Relaxed structures: Im-3m V(110) on I-42d CuInSe2(101)

12 cells of V(110) on 2 of CuInSe2(101), with [001] along [010]; the film is strained by +2.7% and −2.9% in the plane and −0.2% along its normal. The learned potential PET-MAD placed the film on the substrate, for up to three pairs of terminations. DFT then relaxed up to 6 Å on each side of the interface, with the rest of the substrate held and the rest of the film rigid, and the same atoms of each slab alone.

The interface (Cu20In20Se40V72), relaxed in r2SCAN+rVV10:
152
Lattice="5.7861 0 0 0 12.9748 0 0 0 50.4" pbc="T T F"
Se 1.385 5.8 6.968
Se 4.278 12.288 6.968
Se 4.601 3.359 8.137
Se 1.708 9.846 8.137
In 3.33 1.174 8.345
In 0.437 7.661 8.345
In 2.916 5.156 8.911
In 0.023 11.643 8.911
Se 1.32 0.78 9.872
Se 4.214 7.267 9.872
Cu 5.642 2.715 10.194
Cu 2.749 9.202 10.194
Se 1.292 4.567 10.906
Se 4.185 11.055 10.906
Cu 2.911 0.029 11.535
Cu 0.018 6.517 11.535
Se 4.328 1.921 12.063
Se 1.435 8.408 12.063
In 2.893 3.944 12.857
In 0 10.431 12.857
Se 4.514 5.888 13.505
Se 1.621 12.376 13.505
In 0 1.345 14.152
In 2.893 7.833 14.152
Se 1.446 3.368 14.956
Se 4.34 9.855 14.956
Cu 0 5.234 15.447
Cu 2.893 11.721 15.447
Se 4.165 0.691 16.094
Se 1.272 7.178 16.094
Cu 2.893 2.635 16.742
Cu 0 9.123 16.742
Se 4.34 4.502 17.233
Se 1.446 10.989 17.233
In 0 0.037 18.036
In 2.893 6.524 18.036
Se 1.621 1.981 18.684
Se 4.514 8.469 18.684
In 0 3.926 19.331
In 2.893 10.413 19.331
Se 1.446 5.948 20.135
Se 4.34 12.435 20.135
Cu 2.893 1.327 20.626
Cu 0 7.814 20.626
Se 4.165 3.271 21.273
Se 1.272 9.759 21.273
Cu 2.893 5.216 21.92
Cu 0 11.703 21.92
Se 1.446 0.595 22.411
Se 4.34 7.082 22.411
In 0 2.617 23.215
In 2.893 9.104 23.215
Se 1.621 4.561 23.863
Se 4.514 11.049 23.863
In 2.893 0.018 24.51
In 0 6.506 24.51
Se 4.34 2.041 25.314
Se 1.446 8.528 25.314
Cu 2.893 3.907 25.805
Cu 0 10.395 25.805
Se 4.165 5.851 26.452
Se 1.272 12.339 26.452
Cu 2.969 7.881 27.084
Cu 5.75 1.293 27.191
Se 1.547 3.075 27.593
Se 4.501 9.572 27.618
In 2.731 11.268 28.299
In 0.108 5.159 28.424
Se 4.496 0.191 28.934
Se 1.365 7.452 28.929
In 3.807 2.854 29.011
In 1.29 10.675 30.629
Se 4.345 6.038 31.036
Cu 2.602 7.748 31.003
Cu 0.198 7.939 31.015
Cu 4.016 1.014 31.107
Cu 5.495 2.979 31.061
Se 1.552 4.522 31.109
Se 4.226 9.786 31.153
Se 1.432 0.873 31.287
V 5.765 5.365 32.928
V 2.846 5.431 32.98
V 4.291 7.66 33.021
V 5.587 1.054 33.122
V 1.336 3.092 33.089
V 2.727 9.732 33.092
V 5.763 9.758 33.086
V 4.235 11.862 33.058
V 4.185 3.143 33.21
V 1.319 11.916 33.212
V 2.812 1.031 33.257
V 1.394 7.569 33.284
V 5.681 3.235 35.146
V 1.374 5.392 35.105
V 4.278 5.385 35.094
V 1.321 1.051 35.236
V 4.24 1.074 35.243
V 2.808 3.236 35.185
V 2.839 7.557 35.156
V 5.714 7.555 35.153
V 1.36 9.704 35.196
V 4.257 9.728 35.162
V 2.793 11.868 35.182
V 5.676 11.864 35.176
V 2.809 5.389 37.244
V 5.702 5.397 37.239
V 4.256 7.543 37.234
V 2.799 1.071 37.307
V 5.702 1.07 37.304
V 1.362 3.247 37.251
V 4.263 3.256 37.257
V 1.364 7.536 37.255
V 2.816 9.706 37.281
V 5.689 9.703 37.285
V 1.355 11.858 37.269
V 4.249 11.874 37.26
V 1.36 1.064 39.342
V 4.253 1.064 39.342
V 2.807 3.227 39.342
V 5.7 3.227 39.342
V 1.36 5.389 39.342
V 4.253 5.389 39.342
V 2.807 7.552 39.342
V 5.7 7.552 39.342
V 1.36 9.714 39.342
V 4.253 9.714 39.342
V 2.807 11.877 39.342
V 5.7 11.877 39.342
V 2.801 1.062 41.467
V 5.695 1.062 41.467
V 1.355 3.224 41.467
V 4.248 3.224 41.467
V 2.801 5.387 41.467
V 5.695 5.387 41.467
V 1.355 7.549 41.467
V 4.248 7.549 41.467
V 2.801 9.712 41.467
V 5.695 9.712 41.467
V 1.355 11.874 41.467
V 4.248 11.874 41.467
V 1.351 1.059 43.436
V 4.244 1.059 43.436
V 2.798 3.222 43.436
V 5.691 3.222 43.436
V 1.351 5.384 43.436
V 4.244 5.384 43.436
V 2.798 7.547 43.436
V 5.691 7.547 43.436
V 1.351 9.709 43.436
V 4.244 9.709 43.436
V 2.798 11.872 43.436
V 5.691 11.872 43.436

The strained slab of Im-3m V(110) alone (V72), relaxed in r2SCAN+rVV10:
72
Lattice="5.7861 0 0 0 12.9748 0 0 0 24" pbc="T T F"
V 2.789 1.061 6.904
V 5.682 1.061 6.904
V 1.342 3.223 6.904
V 4.235 3.223 6.904
V 2.789 5.386 6.904
V 5.682 5.386 6.904
V 1.342 7.548 6.904
V 4.235 7.548 6.904
V 2.789 9.71 6.904
V 5.682 9.71 6.904
V 1.342 11.873 6.904
V 4.235 11.873 6.904
V 1.344 1.06 8.872
V 4.237 1.06 8.872
V 2.791 3.223 8.872
V 5.684 3.223 8.872
V 1.344 5.385 8.872
V 4.237 5.385 8.872
V 2.791 7.548 8.872
V 5.684 7.548 8.872
V 1.344 9.71 8.872
V 4.237 9.71 8.872
V 2.791 11.872 8.872
V 5.684 11.872 8.872
V 2.793 1.061 10.99
V 5.686 1.061 10.99
V 1.346 3.224 10.99
V 4.239 3.224 10.99
V 2.793 5.386 10.99
V 5.686 5.386 10.99
V 1.346 7.548 10.99
V 4.239 7.548 10.99
V 2.793 9.711 10.99
V 5.686 9.711 10.99
V 1.346 11.873 10.99
V 4.239 11.873 10.99
V 1.346 1.062 13.04
V 4.239 1.062 13.04
V 2.793 3.224 13.04
V 5.686 3.224 13.04
V 1.346 5.387 13.04
V 4.239 5.387 13.04
V 2.793 7.549 13.04
V 5.686 7.549 13.04
V 1.346 9.712 13.04
V 4.239 9.712 13.04
V 2.793 11.874 13.04
V 5.686 11.874 13.04
V 2.787 1.059 15.165
V 5.681 1.059 15.165
V 1.341 3.222 15.165
V 4.234 3.222 15.165
V 2.787 5.384 15.165
V 5.681 5.384 15.165
V 1.341 7.547 15.165
V 4.234 7.547 15.165
V 2.787 9.709 15.165
V 5.681 9.709 15.165
V 1.341 11.871 15.165
V 4.234 11.871 15.165
V 1.337 1.057 17.134
V 4.23 1.057 17.134
V 2.784 3.219 17.134
V 5.677 3.219 17.134
V 1.337 5.382 17.134
V 4.23 5.382 17.134
V 2.784 7.544 17.134
V 5.677 7.544 17.134
V 1.337 9.707 17.134
V 4.23 9.707 17.134
V 2.784 11.869 17.134
V 5.677 11.869 17.134

The interface (Cu20In20Se40V72), relaxed in r2SCAN+rVV10:
152
Lattice="5.7861 0 0 0 12.9748 0 0 0 50.4" pbc="T T F"
Se 1.609 2.059 6.982
Se 4.502 8.546 6.982
Cu 0.001 0.68 7.756
Cu 2.894 7.167 7.756
Cu 0.295 3.376 8.35
Cu 3.188 9.863 8.35
Se 1.304 5.729 8.53
Se 4.197 12.217 8.53
In 2.775 1.387 9.174
In 5.669 7.874 9.174
Se 4.431 3.284 9.988
Se 1.538 9.772 9.988
In 2.871 5.309 10.578
In 5.764 11.796 10.578
Se 1.455 0.802 11.38
Se 4.348 7.289 11.38
Cu 0 2.654 11.872
Cu 2.893 9.141 11.872
Se 1.272 4.598 12.519
Se 4.165 11.085 12.519
Cu 2.893 0.055 13.167
Cu 0 6.542 13.167
Se 4.34 1.922 13.657
Se 1.446 8.409 13.657
In 2.893 3.944 14.461
In 0 10.431 14.461
Se 4.514 5.888 15.109
Se 1.621 12.376 15.109
In 0 1.345 15.756
In 2.893 7.833 15.756
Se 1.446 3.368 16.56
Se 4.34 9.855 16.56
Cu 0 5.234 17.051
Cu 2.893 11.721 17.051
Se 4.165 0.691 17.698
Se 1.272 7.178 17.698
Cu 2.893 2.635 18.345
Cu 0 9.123 18.345
Se 4.34 4.502 18.836
Se 1.446 10.989 18.836
In 0 0.037 19.64
In 2.893 6.524 19.64
Se 1.621 1.981 20.288
Se 4.514 8.469 20.288
In 0 3.926 20.935
In 2.893 10.413 20.935
Se 1.446 5.948 21.739
Se 4.34 12.435 21.739
Cu 2.893 1.327 22.23
Cu 0 7.814 22.23
Se 4.165 3.271 22.877
Se 1.272 9.759 22.877
Cu 2.893 5.216 23.524
Cu 0 11.703 23.524
Se 1.446 0.595 24.015
Se 4.34 7.082 24.015
In 0 2.617 24.819
In 2.893 9.104 24.819
Se 1.621 4.561 25.466
Se 4.514 11.049 25.466
In 2.893 0.018 26.114
In 0 6.506 26.114
Se 4.195 2.121 26.815
Se 1.472 8.511 26.911
Cu 0.19 10.515 27.335
Cu 2.97 4.131 27.43
Cu 0.149 1.11 27.949
Se 4.411 5.812 28.263
Se 1.558 12.294 28.256
Cu 2.935 7.652 28.595
Se 1.232 3.161 28.745
Se 4.363 9.666 28.904
In 1.764 1.275 30.508
In 0.183 4.642 30.613
In 4.702 7.812 30.762
Se 1.751 7.222 30.85
In 4.434 11.202 30.934
Se 4.651 1.097 31.026
Se 3.186 4.143 31.287
Se 1.555 10.709 31.347
V 3.116 2.019 32.946
V 3.131 6.425 32.876
V 0.241 6.459 32.908
V 0.254 1.99 32.989
V 1.648 8.585 32.967
V 1.643 4.171 33.134
V 4.718 4.225 33.139
V 1.642 12.82 33.098
V 4.487 12.825 33.223
V 0.091 10.666 33.292
V 3.08 10.683 33.285
V 4.506 8.569 33.388
V 1.669 2.077 35.103
V 4.559 2.079 35.127
V 3.128 4.222 35.147
V 1.676 6.358 35.078
V 4.556 6.36 35.122
V 0.243 4.231 35.157
V 0.208 8.505 35.213
V 3.069 8.503 35.218
V 0.197 12.901 35.17
V 3.065 12.901 35.183
V 1.618 10.709 35.265
V 4.515 10.698 35.314
V 3.104 2.071 37.244
V 1.665 4.212 37.234
V 4.545 4.223 37.219
V 3.096 6.364 37.245
V 0.206 2.068 37.252
V 0.217 6.368 37.252
V 1.652 8.508 37.266
V 4.545 8.501 37.298
V 0.215 10.709 37.315
V 3.083 10.704 37.317
V 1.649 12.919 37.252
V 4.543 12.901 37.273
V 1.651 2.055 39.346
V 4.545 2.055 39.346
V 0.205 4.217 39.346
V 3.098 4.217 39.346
V 1.651 6.38 39.346
V 4.545 6.38 39.346
V 0.205 8.542 39.346
V 3.098 8.542 39.346
V 1.651 10.704 39.346
V 4.545 10.704 39.346
V 0.205 12.867 39.346
V 3.098 12.867 39.346
V 0.2 2.052 41.471
V 3.093 2.052 41.471
V 1.647 4.214 41.471
V 4.54 4.214 41.471
V 0.2 6.377 41.471
V 3.093 6.377 41.471
V 1.647 8.539 41.471
V 4.54 8.539 41.471
V 0.2 10.702 41.471
V 3.093 10.702 41.471
V 1.647 12.864 41.471
V 4.54 12.864 41.471
V 1.643 2.05 43.439
V 4.536 2.05 43.439
V 0.196 4.212 43.439
V 3.089 4.212 43.439
V 1.643 6.375 43.439
V 4.536 6.375 43.439
V 0.196 8.537 43.439
V 3.089 8.537 43.439
V 1.643 10.7 43.439
V 4.536 10.7 43.439
V 0.196 12.862 43.439
V 3.089 12.862 43.439
